Nb5VPtAu (Pmm2)

This crystal was modelled from V6IrAu (Pm-3; itself a constructed crystal) by replacing 83.3% of the V by Nb in an ordered pattern, then replacing Ir by Pt.

The geometry is from r2SCAN (our DFT code, 500 eV cutoff) under symmetry constraints. Values from the hybrid HSE06 (our DFT code) and PBEsol (our DFT code) follow a separate relaxation.

Computing times, on virtual CPUs of a shared AMD EPYC server
Method | k-points | One run
r2SCAN (our DFT code) | 7×7×7 | 2.7 min on 2 CPUs
r2SCAN (VASP) | 7×7×7 | not given
PBEsol (our DFT code) | 7×7×7 | 73 s on 2 CPUs
r2SCAN+rVV10 (our DFT code) | 7×7×7 | 1.9 min on 1 CPU
HSE06 (our DFT code) | 6×6×6 | 2 min on 8 CPUs
One run is the wall time to compute the 8-atom cell from scratch, at fixed geometry with those k-points, plus any analysis of its bands, orbitals and charges, which differs between methods.

r2SCAN tends to overstate a metal's moments. HSE06 tends to make a metal's bands too wide and its moments too large, so a GGA is often nearer to measurement. The density of states is a broadened average over interpolated bands, and can be 20% or more from the value at the Fermi level itself. Bulk Nb5VPtAu was computed with parallel spins. At its relaxed geometry under PBEsol, one antiparallel start ends within 15 meV per magnetic atom, so the true order is left open. That test may not hold for r2SCAN, which finds much larger moments.

{"space_group": "Pmm2 (No. 25)", "abc_angstrom": [5.152, 5.163, 5.127], "angles": [90, 90, 90], "sites": [["Nb", "2h", 0.5, 0.247, 0.0003], ["V", "1b", 0, 0.5, 0.2482], ["Nb", "1b", 0, 0.5, 0.7565], ["Nb", "2e", 0.2466, 0, 0.4973], ["Pt", "1a", 0, 0, 0.0063], ["Au", "1d", 0.5, 0.5, 0.4936]]}

At 0 K, the machine-learned potential PET-OMat-S finds no imaginary vibration in a supercell of 64 atoms.

Property | Method and value
Formation energy (eV/atom) | r2SCAN gives −0.285, HSE06 gives −0.335, PBEsol gives −0.256
Spin moment per atom (μB) | r2SCAN gives 0.17, HSE06 gives 0.18, PBEsol gives 0.06
Volume per atom (Å³) | r2SCAN gives 17.05, HSE06 gives 16.92, PBEsol gives 16.59
Density of states at E_F (states/eV per atom) | r2SCAN gives 1.00, HSE06 gives 0.61, PBEsol gives 1.28

It has no band gap in r2SCAN, and the states at the Fermi level are mainly Nb d. It has none in HSE06 either.